Relaxed structures from a DFT study of the Al vacancy on Al/Sc-terminated L12 Al3Sc(100)

They can include metastable forms and reference structures, such as a clean host or a free molecule. Learned potentials proposed many of the starting structures, and made any amorphous part.

A slab (Al55Sc24), relaxed in r2SCAN with the first 32 atoms held:
79
Lattice="8.1733 -8.1733 0 8.1733 8.1733 0 0 0 23" pbc="T T F"
Al 6.13 -6.13 6.5
Sc 4.087 -4.087 6.5
Sc 8.173 -4.087 6.5
Al 2.043 -2.043 6.5
Al 6.13 -2.043 6.5
Al 10.217 -2.043 6.5
Sc 0 0 6.5
Sc 4.087 0 6.5
Sc 8.173 0 6.5
Sc 12.26 0 6.5
Al 2.043 2.043 6.5
Al 6.13 2.043 6.5
Al 10.217 2.043 6.5
Sc 4.087 4.087 6.5
Sc 8.173 4.087 6.5
Al 6.13 6.13 6.5
Al 8.173 -6.13 8.543
Al 6.13 -4.087 8.543
Al 10.217 -4.087 8.543
Al 4.087 -2.043 8.543
Al 8.173 -2.043 8.543
Al 12.26 -2.043 8.543
Al 2.043 0 8.543
Al 6.13 0 8.543
Al 10.217 0 8.543
Al 14.303 0 8.543
Al 4.087 2.043 8.543
Al 8.173 2.043 8.543
Al 12.26 2.043 8.543
Al 6.13 4.087 8.543
Al 10.217 4.087 8.543
Al 8.173 6.13 8.543
Al 6.136 -6.13 10.633
Sc 8.176 -4.089 10.619
Al 2.043 -2.037 10.633
Al 6.13 -2.043 10.614
Al 10.217 -2.05 10.633
Sc 0.003 0.003 10.619
Sc 4.084 0.003 10.619
Sc 8.175 0.001 10.613
Sc 12.259 0.001 10.613
Al 2.043 2.043 10.604
Al 6.124 2.043 10.633
Al 10.216 2.043 10.617
Sc 4.084 4.084 10.619
Sc 8.175 4.086 10.613
Sc 12.258 4.085 10.613
Al 6.13 6.13 10.614
Al 8.196 -6.13 12.725
Al 6.124 -4.087 12.682
Al 10.217 -4.11 12.725
Al 4.086 -2.05 12.683
Al 8.174 -2.037 12.682
Al 12.259 -2.037 12.682
Al 2.043 0.023 12.725
Al 6.136 0.001 12.682
Al 10.216 0.001 12.693
Al 14.297 0.001 12.683
Al 4.064 2.043 12.724
Al 8.174 2.044 12.693
Al 12.259 2.043 12.693
Al 6.136 4.086 12.682
Al 10.216 4.086 12.693
Al 8.174 6.124 12.683
Al 6.152 -6.13 14.623
Al 10.217 -2.065 14.623
Al 2.043 -2.021 14.624
Al 6.13 -2.043 14.634
Al 6.108 2.043 14.623
Al 10.217 2.043 14.631
Al 6.13 6.13 14.634
Sc 8.148 -4.061 14.729
Sc 4.113 -0.026 14.729
Sc 4.113 4.113 14.729
Sc 8.147 8.148 14.729
Sc 4.091 -4.082 14.753
Sc 8.169 -0.005 14.753
Sc 12.265 -0.005 14.753
Sc 8.168 4.092 14.753

A slab (Al55Sc24), relaxed in r2SCAN with the first 32 atoms held:
79
Lattice="8.1733 -8.1733 0 8.1733 8.1733 0 0 0 23" pbc="T T F"
Al 6.13 -6.13 6.5
Sc 4.087 -4.087 6.5
Sc 8.173 -4.087 6.5
Al 2.043 -2.043 6.5
Al 6.13 -2.043 6.5
Al 10.217 -2.043 6.5
Sc 0 0 6.5
Sc 4.087 0 6.5
Sc 8.173 0 6.5
Sc 12.26 0 6.5
Al 2.043 2.043 6.5
Al 6.13 2.043 6.5
Al 10.217 2.043 6.5
Sc 4.087 4.087 6.5
Sc 8.173 4.087 6.5
Al 6.13 6.13 6.5
Al 8.173 -6.13 8.543
Al 6.13 -4.087 8.543
Al 10.217 -4.087 8.543
Al 4.087 -2.043 8.543
Al 8.173 -2.043 8.543
Al 12.26 -2.043 8.543
Al 2.043 0 8.543
Al 6.13 0 8.543
Al 10.217 0 8.543
Al 14.303 0 8.543
Al 4.087 2.043 8.543
Al 8.173 2.043 8.543
Al 12.26 2.043 8.543
Al 6.13 4.087 8.543
Al 10.217 4.087 8.543
Al 8.173 6.13 8.543
Al 6.152 -6.133 10.624
Sc 4.09 -4.09 10.623
Sc 8.181 -4.076 10.594
Sc 12.245 -4.089 10.624
Al 2.047 -2.043 10.628
Al 6.119 -2.039 10.63
Al 10.222 -2.044 10.629
Sc 0.011 -0.012 10.596
Sc 4.074 0.004 10.615
Sc 8.173 0.008 10.614
Sc 12.264 0.002 10.607
Al 2.039 2.037 10.647
Al 6.112 2.049 10.626
Al 10.225 2.052 10.642
Sc 8.175 4.076 10.604
Al 6.13 6.123 10.628
Al 8.173 6.077 12.642
Al 8.212 -6.108 12.72
Al 6.159 -4.107 12.659
Al 4.051 -2.053 12.719
Al 8.187 -2.019 12.66
Al 12.265 -2.034 12.69
Al 6.114 0.027 12.674
Al 10.227 0.021 12.684
Al 14.311 0.005 12.676
Al 8.181 2.048 12.682
Al 12.3 2.027 12.674
Al 6.114 4.085 12.68
Al 10.236 4.12 12.735
Al 10.203 -4.132 12.773
Al 2.049 0.017 12.773
Al 4.002 2.052 12.772
Al 6.084 -2.007 14.579
Al 10.24 -2.019 14.635
Al 10.232 2.079 14.613
Al 6.163 6.153 14.631
Al 8.19 7.906 14.609
Sc 4.232 -4.203 14.737
Sc 8.17 0.013 14.734
Al 6.111 2.053 14.655
Sc 8.148 4.071 14.721
Al 6.412 -6.243 14.761
Sc 12.318 -4.02 14.785
Sc 8.09 -3.914 14.758
Sc 4.135 -0.025 14.754
Sc 12.269 0.043 14.755
Sc 9.956 -6.243 15.04

A slab (Al55Sc24), relaxed in r2SCAN with the first 32 atoms held:
79
Lattice="8.1733 -8.1733 0 8.1733 8.1733 0 0 0 23" pbc="T T F"
Al 6.13 -6.13 6.5
Sc 4.087 -4.087 6.5
Sc 8.173 -4.087 6.5
Al 2.043 -2.043 6.5
Al 6.13 -2.043 6.5
Al 10.217 -2.043 6.5
Sc 0 0 6.5
Sc 4.087 0 6.5
Sc 8.173 0 6.5
Sc 12.26 0 6.5
Al 2.043 2.043 6.5
Al 6.13 2.043 6.5
Al 10.217 2.043 6.5
Sc 4.087 4.087 6.5
Sc 8.173 4.087 6.5
Al 6.13 6.13 6.5
Al 8.173 -6.13 8.543
Al 6.13 -4.087 8.543
Al 10.217 -4.087 8.543
Al 4.087 -2.043 8.543
Al 8.173 -2.043 8.543
Al 12.26 -2.043 8.543
Al 2.043 0 8.543
Al 6.13 0 8.543
Al 10.217 0 8.543
Al 14.303 0 8.543
Al 4.087 2.043 8.543
Al 8.173 2.043 8.543
Al 12.26 2.043 8.543
Al 6.13 4.087 8.543
Al 10.217 4.087 8.543
Al 8.173 6.13 8.543
Al 6.144 -6.123 10.636
Sc 8.181 -4.079 10.619
Sc 12.255 -4.078 10.617
Al 2.043 -2.033 10.647
Al 6.113 -2.043 10.633
Al 10.216 -2.05 10.645
Sc 4.083 0 10.563
Sc 8.171 0 10.614
Sc 12.265 0 10.609
Sc 16.343 0 10.567
Al 2.043 2.033 10.647
Al 6.113 2.043 10.633
Al 10.216 2.049 10.645
Sc 8.181 4.079 10.619
Sc 12.255 4.078 10.617
Al 6.144 6.123 10.636
Al 8.239 -6.122 12.745
Al 6.133 -4.072 12.695
Al 4.044 -2.014 12.738
Al 8.145 -2.025 12.696
Al 12.279 -2.035 12.679
Al 2.051 0 12.72
Al 6.052 0 12.719
Al 10.22 0 12.681
Al 14.327 0 12.659
Al 4.045 2.015 12.736
Al 8.145 2.025 12.695
Al 12.278 2.036 12.679
Al 6.134 4.072 12.695
Al 8.238 6.122 12.745
Al 10.222 -4.169 12.791
Al 10.221 4.17 12.79
Al 10.221 -2.029 14.615
Al 10.221 2.029 14.614
Al 6.231 -6.156 14.666
Al 5.922 -1.906 14.715
Sc 12.281 0 14.745
Al 16.224 0.003 14.686
Al 5.921 1.907 14.714
Al 6.234 6.158 14.668
Sc 12.337 -3.982 14.765
Sc 8.095 -3.944 14.796
Sc 8.166 0 14.757
Sc 8.095 3.943 14.796
Sc 12.335 3.983 14.766
Sc 2.127 -1.758 15.004
Sc 2.134 1.758 15.004

A slab (Al55Sc24), relaxed in r2SCAN with the first 32 atoms held:
79
Lattice="8.1733 -8.1733 0 8.1733 8.1733 0 0 0 23" pbc="T T F"
Al 6.13 -6.13 6.5
Sc 4.087 -4.087 6.5
Sc 8.173 -4.087 6.5
Al 2.043 -2.043 6.5
Al 6.13 -2.043 6.5
Al 10.217 -2.043 6.5
Sc 0 0 6.5
Sc 4.087 0 6.5
Sc 8.173 0 6.5
Sc 12.26 0 6.5
Al 2.043 2.043 6.5
Al 6.13 2.043 6.5
Al 10.217 2.043 6.5
Sc 4.087 4.087 6.5
Sc 8.173 4.087 6.5
Al 6.13 6.13 6.5
Al 8.173 -6.13 8.543
Al 6.13 -4.087 8.543
Al 10.217 -4.087 8.543
Al 4.087 -2.043 8.543
Al 8.173 -2.043 8.543
Al 12.26 -2.043 8.543
Al 2.043 0 8.543
Al 6.13 0 8.543
Al 10.217 0 8.543
Al 14.303 0 8.543
Al 4.087 2.043 8.543
Al 8.173 2.043 8.543
Al 12.26 2.043 8.543
Al 6.13 4.087 8.543
Al 10.217 4.087 8.543
Al 8.173 6.13 8.543
Al 6.141 -6.135 10.638
Sc 8.177 -4.08 10.596
Al 10.224 -2.052 10.636
Al 2.039 -2.032 10.639
Al 6.129 -2.044 10.616
Sc 4.094 0.004 10.596
Sc 8.178 0.005 10.613
Sc 12.26 -0.001 10.613
Al 2.04 2.04 10.618
Al 10.223 2.05 10.633
Al 6.121 2.051 10.636
Sc 4.078 4.078 10.635
Sc 8.172 4.087 10.613
Sc 12.258 4.085 10.621
Al 6.132 6.132 10.632
Sc 8.171 8.171 10.583
Al 8.182 -6.135 12.696
Al 6.133 -4.103 12.688
Al 4.071 -2.04 12.688
Al 8.189 -2.041 12.671
Al 12.277 -2.046 12.719
Al 2.039 0.009 12.696
Al 6.133 0.016 12.671
Al 10.23 0.012 12.687
Al 14.349 -0.001 12.744
Al 12.295 2.042 12.706
Al 8.185 2.057 12.687
Al 6.127 4.104 12.719
Al 10.216 4.122 12.706
Al 8.172 6.176 12.744
Al 10.195 -4.174 12.77
Al 3.999 2.022 12.77
Al 6.141 -2.033 14.589
Al 10.228 -2.044 14.626
Al 6.129 2.055 14.626
Al 10.234 2.061 14.611
Al 6.281 -6.195 14.698
Al 1.978 -1.892 14.698
Sc 8.182 0.009 14.738
Al 6.189 6.189 14.669
Sc 4.1 -4.073 14.766
Sc 8.128 -4.008 14.751
Sc 4.167 -0.046 14.751
Sc 12.255 0.016 14.775
Sc 4.093 4.093 14.81
Sc 8.189 4.082 14.775
Sc 1.644 1.643 15.038
